Relaxed structures: amorphous In47Sn21Zn20Al12 oxide

A learned potential made each cell by melting and quenching, and DFT then relaxed it at 0 K.

A cell of the glass, with its volume free (Al5In19O60Sn8Zn8), relaxed in r2SCAN+rVV10:
100
Lattice="10.8551 0 0 0 10.8551 0 0 0 10.8551" pbc="T T T"
Zn 5.643 5.422 0.115
O 3.377 9.273 0.127
O 8.283 9.712 0.113
O 5.966 0.134 0.238
In 7.73 7.71 0.19
Zn 10.17 9.891 0.159
In 6.533 2.317 0.621
O 5.695 7.363 0.595
Al 2.137 8.036 0.577
O 9.256 6.416 0.659
Sn 4.085 0.107 0.905
O 1.71 2.926 1.076
O 1.301 6.218 1.051
O 0.639 8.822 1.216
O 10.584 0.631 1.379
O 6.856 4.342 1.431
O 4.465 2.048 1.462
O 3.943 4.73 1.578
Zn 9.501 2.255 1.843
O 3.282 7.529 1.976
O 7.729 1.552 2.101
In 10.475 7.065 2.249
In 7.347 10.44 2.16
O 7.352 8.362 2.328
O 2.696 0.17 2.436
O 5.161 9.988 2.449
Sn 5.276 7.86 2.502
Sn 2.531 5.728 2.613
In 0.663 10.357 2.832
In 2.624 2.305 2.882
Zn 8.249 4.826 2.964
In 5.406 4.288 3.134
O 9.85 3.597 3.155
O 6.12 6.324 3.508
O 1.715 4.062 3.75
O 9.129 6.397 3.679
O 10.312 8.789 3.702
O 1.262 6.804 3.894
O 0.908 1.265 4.058
O 4.305 2.726 4.11
In 3.858 10.158 4.096
O 7.084 3.889 4.22
O 3.776 5.569 4.28
In 8.078 8.078 4.331
O 7.858 10.176 4.292
O 4.598 8.331 4.386
Sn 0.108 3.078 4.737
O 1.857 9.565 4.683
Al 0.694 8.243 4.848
In 5.165 6.681 5.471
O 3.535 0.601 5.606
In 2.124 5.563 5.555
Zn 8.785 0.243 5.651
O 9.446 2.137 5.73
Sn 1.462 0.311 6.009
In 7.967 3.593 5.96
Sn 4.267 2.433 6.07
O 0.3 4.702 6.097
O 6.822 7.842 6.085
O 1.474 2.339 6.242
O 10.57 10.208 6.186
O 0.715 7.46 6.448
O 8.421 5.682 6.476
O 6.126 2.609 6.723
O 3.291 4.144 6.766
O 3.282 6.776 6.985
Sn 10.212 6.128 7.195
O 5.679 5.482 7.295
O 8.322 0.069 7.665
O 2.163 10.185 7.696
Al 2.023 3.075 7.842
Sn 7.307 6.878 7.785
Zn 2.082 8.218 7.819
O 3.464 1.903 7.913
Zn 9.841 9.625 7.947
O 8.615 3.602 8.033
Al 3.935 5.43 8.037
O 9.223 7.746 7.995
In 6.573 3.57 8.535
Al 3.349 0.281 8.631
In 9.375 1.752 8.655
O 0.638 2.45 8.725
O 4.796 10.15 8.681
O 10.747 5.448 8.953
O 2.626 4.364 9.085
O 6.736 8.32 9.113
In 6.882 10.564 9.207
O 10.526 0.013 9.396
O 7.408 5.647 9.5
O 4.408 6.224 9.525
O 7.328 1.802 9.553
O 1.959 7.629 9.669
In 4.654 8.238 9.682
Zn 1.506 5.759 9.936
O 5.302 3.606 10.106
O 2.896 0.974 10.248
In 9.221 4.761 10.184
In 0.748 1.606 10.618
O 9.663 2.86 10.785
In 3.411 3.279 10.82

A cell of the glass, with its volume free (Al5In19O62Sn9Zn8), relaxed in r2SCAN+rVV10:
103
Lattice="10.8057 0 0 0 10.8057 0 0 0 10.8057" pbc="T T T"
O 4.648 1.77 0.401
O 6.972 2.788 0.353
O 9.923 8.497 0.467
O 0.479 0.367 0.575
O 8.286 0.016 0.681
In 9.974 5.042 0.703
Al 2.135 6.129 0.702
O 3.719 6.905 0.743
O 7.033 7.934 0.726
O 3.213 10.412 1.14
O 9.898 3.103 1.344
In 5.613 6.384 1.392
Sn 6.574 9.755 1.367
O 2.062 2.52 1.566
O 4.707 4.154 1.638
O 1.479 7.666 1.569
In 8.244 1.818 1.695
Al 5.524 2.487 1.817
Al 10.659 8.048 1.954
O 1.729 5.096 2.136
In 3.201 8.558 2.118
O 6.317 0.792 2.244
O 9.993 6.399 2.345
O 5.2 8.506 2.452
Sn 2.59 0.804 2.632
O 7.183 5.802 2.622
Zn 0.177 2.508 2.83
Sn 3.206 4.005 2.974
O 4.127 2.101 3.174
O 7.525 9.239 3.269
O 9.357 1.364 3.372
O 6.672 3.003 3.386
O 10.223 8.823 3.474
In 8.301 7.273 3.588
O 2.397 9.844 3.61
O 4.328 5.53 3.936
In 0.447 5.58 3.919
O 1.381 1.602 4.016
O 10.401 3.739 4.315
In 6.3 5.016 4.315
Zn 5.736 8.771 4.335
In 8.953 10.374 4.253
In 5.692 1.445 4.635
O 2.281 4.306 4.789
O 1.703 6.939 4.834
O 4.874 10.418 4.781
In 8.65 2.672 4.914
O 9.666 6.625 5.105
O 6.62 7.178 5.072
Zn 0.112 8.191 5.277
O 7.573 0.87 5.464
In 3.114 9.856 5.592
O 7.63 4.291 5.732
Sn 3.319 6.056 5.682
In 1.077 2.833 5.759
O 4.163 7.915 5.95
O 4.864 2.622 6.165
O 9.533 9.769 6.178
O 10.063 1.81 6.447
O 1.35 9.157 6.412
O 2.23 0.917 6.616
O 5.063 5.57 6.812
Al 5.888 7.438 6.817
In 8.976 5.731 6.898
In 0.308 0.013 7.243
Zn 6.161 3.783 7.166
O 10.452 4.245 7.178
O 6.109 9.297 7.193
In 7.826 10.374 7.34
O 2.188 3.584 7.436
O 7.457 6.863 7.587
Sn 3.555 2.091 7.712
O 2.586 6.184 7.728
O 10.787 6.74 7.998
In 1.736 8.048 8.125
Sn 9.38 2.679 8.242
O 4.759 0.555 8.298
O 7.892 3.999 8.267
O 7.603 1.346 8.514
Sn 1.077 4.919 8.6
O 5.198 7.64 8.65
Al 4.99 9.504 8.664
O 4.98 3.232 8.815
O 10.197 0.986 8.949
O 3.225 9.301 8.869
In 4.38 5.656 8.964
O 8.605 9.165 9.001
O 0.612 9.565 9.089
O 2.375 1.782 9.471
In 7.209 7.472 9.554
Sn 5.956 1.447 9.721
O 10.661 3.606 9.674
Zn 10.037 7.383 9.674
Zn 7.364 4.389 10.096
O 2.743 4.821 10.095
In 2.246 10.628 10.144
O 5.987 5.659 10.246
O 8.702 5.914 10.17
O 5.874 10.159 10.199
Sn 9.788 10.241 10.299
O 0.699 6.095 10.42
Zn 3.367 3.096 10.72
Zn 0.653 2.216 10.787

A cell of the glass, with its volume free (Al5In19O60Sn8Zn8), relaxed in r2SCAN+rVV10:
100
Lattice="10.7788 0 0 0 10.7788 0 0 0 10.7788" pbc="T T T"
In 5.487 0.002 0.026
O 1.289 9.812 0.003
O 1.953 1.971 0.113
O 3.858 9.17 0.072
Zn 8.707 5.354 0.187
In 8.651 9.088 0.32
Sn 0.252 1.018 0.429
O 5.045 6.821 0.411
O 6.647 9.106 0.51
O 9.395 0.063 0.901
O 2.797 5.343 0.882
Sn 0.789 7.939 0.962
Sn 4.795 4.889 1.066
O 9.777 2.535 1.16
O 4.347 0.916 1.582
In 3.031 10.092 1.883
In 5.835 7.872 2.012
O 9.973 8.657 1.996
In 8.216 1.276 2.12
O 9 5.091 2.101
O 0.479 6.329 2.133
In 2.652 2.241 2.158
O 1.226 0.553 2.307
O 6.673 2.752 2.282
Al 10.139 3.688 2.4
O 1.074 3.592 2.584
O 5.977 5.627 2.608
O 1.81 8.654 2.721
O 3.824 3.943 2.756
Sn 2.054 5.322 2.788
O 4.648 9.264 3.014
In 9.379 6.928 3.109
O 7.478 7.904 3.263
O 6.934 0.19 3.375
In 7.475 4.313 3.445
O 3.488 6.585 3.381
In 5.404 1.532 3.639
In 0.168 9.842 3.683
O 9.254 3.261 3.869
O 9.497 0.504 4.067
O 3.371 1.483 4.065
In 4.703 5.178 4.311
In 3.63 8.375 4.483
O 10.202 8.021 4.643
O 6.002 3.582 4.822
O 1.403 5.232 4.752
O 8.05 5.916 4.926
Al 7.119 7.45 4.919
Zn 7.77 10.635 5.096
O 5.392 7.116 5.287
Zn 2.303 0.889 5.521
In 9.801 2.096 5.475
O 1.178 10.032 5.65
In 0.651 6.922 5.784
O 6.045 1.178 5.918
O 7.453 8.826 5.977
O 2.671 7.596 6.139
O 0.987 2.244 6.2
O 3.926 4.701 6.226
O 3.72 10.019 6.217
In 1.965 4.059 6.469
O 8.943 0.537 6.766
Sn 5.638 3.21 6.768
Zn 8.302 5.171 6.769
O 9.138 3.444 6.996
In 4.407 6.595 7.107
Al 2.267 9.145 7.074
O 3.924 2.215 7.284
O 6.334 5.045 7.328
O 0.444 5.535 7.313
Sn 4.867 0.386 7.383
O 0.449 8.275 7.569
In 10.575 10.341 7.621
O 8.611 6.854 7.871
Sn 7.472 8.561 7.946
O 1.766 10.548 8.167
O 6.53 2.394 8.388
O 6.391 10.276 8.364
In 10.602 3.32 8.502
O 3.32 8.59 8.518
O 1.906 3.734 8.633
O 5.867 7.564 8.617
In 8.058 0.987 8.707
Sn 10.462 6.741 8.818
O 3.96 6.018 9.031
O 8.885 9.601 8.952
O 10.204 1.356 9.214
Zn 6.164 5.617 9.168
O 4.006 0.489 9.315
Zn 3.218 2.415 9.4
Al 2.699 9.941 9.578
O 10.02 4.896 9.668
Zn 2.296 5.252 9.814
Al 4.319 7.686 9.779
O 1.34 7.026 10.025
Zn 6.439 2.911 10.371
O 4.559 3.386 10.549
O 9.511 7.278 10.596
O 7.2 1.182 10.699
O 6.866 4.796 10.707

A cell of the glass, with its volume free (Al4In18O59Sn9Zn8), relaxed in r2SCAN+rVV10:
98
Lattice="10.8506 0 0 0 10.8506 0 0 0 10.8506" pbc="T T T"
O 0.533 2.163 0.077
Zn 4.384 6.826 0.278
In 5.665 3.556 0.397
O 3.955 4.78 0.42
In 0.598 6.27 0.564
O 0.382 8.359 0.577
In 9.723 3.596 0.665
O 7.063 4.977 0.821
O 3.679 2.103 1.045
O 1.936 10.77 1.008
Sn 9.293 8.923 1.152
Sn 0.062 0.84 1.534
O 1.045 4.46 1.671
O 2.885 7.091 1.737
O 8.127 7.392 1.704
In 6.936 0.756 1.808
Zn 2.888 3.793 1.84
O 9.092 1.812 1.878
O 5.307 10.34 2.108
O 6.332 2.696 2.206
O 5.535 6.898 2.272
O 9.253 4.6 2.522
In 1.501 8.564 2.503
O 8.015 9.942 2.479
In 3.498 0.424 2.555
Zn 7.261 5.764 2.617
O 10.566 9.907 2.565
O 0.098 6.969 2.669
O 1.098 1.797 2.968
Al 4.002 6.433 2.972
In 6.319 8.68 2.979
O 3.929 4.675 3.362
Sn 0.195 5.111 3.381
In 8.36 3.023 3.638
O 2.848 9.579 3.682
O 3.72 1.73 4.085
In 5.304 3.082 4.089
O 7.004 4.637 4.189
Zn 9.399 10.311 4.19
O 4.007 7.09 4.613
O 7.53 7.624 4.587
O 9.332 1.477 4.721
O 6.86 1.794 4.696
Sn 0.453 1.751 4.816
O 10.403 3.769 4.798
O 1.548 5.521 4.771
O 5.621 9.418 4.938
O 0.377 10.61 5.121
Sn 3.732 8.983 5.448
In 3.604 5.275 5.612
O 8.229 10.202 5.746
In 7.548 5.874 5.79
Al 7.096 8.894 5.775
Zn 3.413 1.664 6.021
O 4.476 3.362 6.102
Sn 7.961 1.327 6.348
O 1.552 2.394 6.292
O 2.088 8.186 6.28
In 0.431 4.934 6.459
Zn 0.645 9.454 6.492
O 3.347 10.689 6.644
O 5.632 5.74 6.749
O 7.706 3.389 6.903
O 9.375 5.985 6.865
O 2.383 5.295 7.283
O 7.322 8.025 7.297
Zn 5.84 3.795 7.453
O 4.615 8.644 7.494
O 9.581 1.1 7.692
O 6.827 0.762 7.943
O 0.007 8.492 8.007
Zn 9.109 7.708 8.065
In 0.602 2.064 8.173
O 10.771 3.957 8.174
In 2.243 7.256 8.155
Sn 5.764 7.145 8.305
Al 3.627 9.966 8.264
In 8.799 4.367 8.47
O 7.316 5.78 8.866
O 1.421 0.359 8.959
O 2.526 2.705 9.002
O 4.078 6.382 9.071
Al 5.72 1.233 9.226
O 5.443 2.992 9.229
In 3.005 4.613 9.329
O 2.613 8.944 9.287
O 4.194 0.379 9.376
In 8.552 0.889 9.499
O 1.505 6.025 9.67
In 0.618 9.489 9.727
O 8.575 2.907 9.948
O 8.815 8.214 10.064
O 6.016 7.623 10.295
Sn 2.558 1.301 10.409
O 6.764 0.826 10.596
O 9.614 5.509 10.573
Sn 7.763 6.569 10.694
O 9.825 10.622 10.839

A cell of the glass, with its volume free (Al5In19O60Sn8Zn8), relaxed in r2SCAN+rVV10:
100
Lattice="10.8213 0 0 0 10.8213 0 0 0 10.8213" pbc="T T T"
O 2.053 1.799 0.046
Zn 0.518 8.211 0.182
In 3.49 8.477 0.511
O 7.22 10.512 0.597
O 10.022 1.188 0.67
Zn 5.901 4.005 0.704
Zn 6.697 7.856 0.835
In 2.537 3.702 0.913
O 10.285 6.695 0.903
O 4.263 10.324 1.039
O 1.556 9.455 1.388
O 7.765 6.291 1.598
In 2.635 0.51 1.796
O 0.184 3.597 1.767
Al 0.259 5.403 1.824
O 1.991 5.59 1.767
O 9.23 9.435 1.756
O 7.284 3.438 1.936
O 3.754 2.333 2.086
In 9.077 2.495 2.065
Al 7.554 10.205 2.312
O 3.855 7.799 2.474
O 7.052 8.502 2.616
Zn 10.757 10.265 2.592
O 5 4.759 2.733
Sn 9.067 7.567 2.678
Zn 6.94 5.09 2.892
O 8.468 0.739 3.158
O 1.064 0.938 3.227
O 10.008 5.736 3.215
In 3.327 5.947 3.298
Zn 2.097 8.555 3.296
O 0.107 8.313 3.409
O 6.092 10.71 3.372
Zn 5.023 9.047 3.54
Zn 0.872 2.945 3.654
Sn 4.468 3.107 3.811
O 3.188 10.131 3.773
O 2.531 4.032 4.075
O 9.751 3.142 4.234
O 6.366 2.729 4.647
Al 9.421 4.844 4.613
O 7.683 5.188 4.642
Sn 7.127 0.899 4.718
O 2.298 7.072 4.781
O 8.696 7.811 4.755
Sn 2.154 0.456 5.048
O 3.738 1.836 5.143
O 5.314 7.79 5.113
In 0.106 7.55 5.364
O 1.153 2.17 5.643
O 4.662 4.666 5.595
O 0.833 9.806 5.677
O 10.44 5.513 5.839
O 8.736 0.66 5.976
Sn 7.122 7.771 6.016
Sn 6.693 4.252 6.133
In 10.013 2.226 6.277
In 2.736 3.534 6.252
In 3.733 6.671 6.332
O 6.446 10.571 6.311
O 2.873 0.104 6.915
O 8.533 3.587 6.907
O 7.002 6.059 7.095
O 2.072 5.338 7.272
O 8.473 8.831 7.308
In 4.652 9.873 7.258
Al 7.983 10.527 7.279
O 3.136 8.351 7.423
O 6.121 2.959 7.536
O 0.133 7.828 7.455
Sn 1.409 9.357 7.584
O 5.954 8.343 7.676
In 0.045 4.909 7.798
O 0.022 2.816 8.133
O 3.134 2.95 8.195
O 4.472 5.843 8.231
Al 9.383 7.848 8.556
O 8.17 0.638 8.758
O 9.602 6.101 8.788
In 2.63 1.115 8.883
In 7.795 2.799 8.87
In 4.868 3.756 8.931
Sn 6.141 6.795 8.945
O 0.973 10.743 8.9
O 4.431 0.051 9.06
In 2.642 5.81 9.362
O 10.098 8.93 9.729
O 6.693 4.989 9.8
O 7.826 7.585 9.791
O 2.125 7.672 10.023
O 1.152 4.543 10.12
O 6.028 2.456 10.236
In 0.119 2.644 10.244
O 9.033 3.555 10.37
O 5.197 7.607 10.545
In 9.089 10.49 10.472
In 8.666 5.638 10.58
In 5.55 0.539 10.677
O 4.065 4.598 10.686

A cell of the glass, with its volume free (Al5In19O60Sn8Zn8), relaxed in r2SCAN+rVV10:
100
Lattice="10.7336 0 0 0 10.7336 0 0 0 10.7336" pbc="T T T"
O 10.381 3.664 0.071
O 1.579 9.426 0.133
In 5.138 7.296 0.164
O 6.235 5.436 0.325
Sn 7.627 10.029 0.276
O 2.376 1.484 0.505
In 4.942 3.594 0.487
O 7.038 8.105 0.545
O 1.067 6.797 0.745
Sn 4.088 0.419 0.772
Zn 9.128 2.422 1.011
O 3.5 5.012 1.048
O 8.888 6.159 1.133
O 9.318 9.303 1.157
O 10.646 1.109 1.345
O 6.907 2.992 1.318
In 10.707 5.106 1.543
O 6.167 10.565 1.644
Zn 2.159 8.325 1.697
Al 1.382 1.986 1.913
O 4.062 7.528 1.936
O 4.546 2.005 1.976
In 7.385 4.827 2.213
O 1.38 3.674 2.36
In 8.328 7.743 2.396
O 3.493 10.087 2.355
Al 4.035 5.855 2.496
O 9.222 3.726 2.583
Sn 6.395 1.607 2.697
In 10.128 10.439 2.869
O 5.468 5.055 3.087
In 5.155 9.121 3.135
O 8.284 0.898 3.317
O 1.08 8.923 3.276
O 1.367 1.102 3.502
O 6.578 7.811 3.522
O 0.385 5.786 3.562
Al 1.856 4.565 3.827
O 8.283 5.959 3.778
O 3.042 5.885 3.925
O 9.25 8.764 3.934
Zn 2.423 10.103 3.961
O 3.187 3.29 4.31
O 6.383 2.734 4.382
O 5.821 0.064 4.533
In 9.644 4.485 4.516
In 0.13 7.606 4.649
In 4.96 4.215 4.948
O 3.924 8.712 4.869
O 0.892 3.849 5.214
In 7.668 1.33 5.268
Sn 1.873 2.019 5.265
In 7.445 7.108 5.332
Zn 3.181 7.074 5.582
O 2.766 0.182 5.751
O 8.784 3.144 5.894
O 0.24 1.121 6.106
O 1.344 6.563 6.127
Sn 4.691 10.253 6.1
O 6.441 5.351 6.164
O 9.21 5.98 6.268
O 10.336 8.81 6.433
O 7.205 8.749 6.55
O 3.818 5.418 6.623
O 2.937 2.766 6.87
O 8.351 0.799 7.082
In 1.808 4.569 7.101
Sn 7.999 4.441 7.246
In 1.109 10.24 7.2
O 5.328 1.09 7.317
Al 9.953 1.813 7.49
O 4.35 8.943 7.538
In 10.663 6.992 7.739
In 8.827 9.571 7.713
O 0.411 3.118 7.901
O 1.389 8.454 8.239
Zn 6.105 8.592 8.163
O 6.337 3.762 8.252
Sn 4.984 5.333 8.258
Sn 3.799 1.927 8.437
O 8.801 2.853 8.522
O 10.406 0.345 8.624
O 2.571 0.367 8.673
O 6.367 6.755 8.687
In 7.055 1.581 8.819
O 9.073 5.327 8.752
O 0.965 5.408 8.878
Al 10.299 4.043 9.137
O 7.151 9.995 9.06
O 3.835 3.88 9.23
O 9.384 8.019 9.2
In 3.03 8.942 9.237
O 3.775 6.716 9.396
O 5.074 1.612 10.028
In 7.986 6.518 10.04
Zn 0.837 0.473 10.268
Zn 2.311 5.694 10.341
O 4.566 9.434 10.498
O 8.117 1.153 10.624
Zn 0.007 8.3 10.617
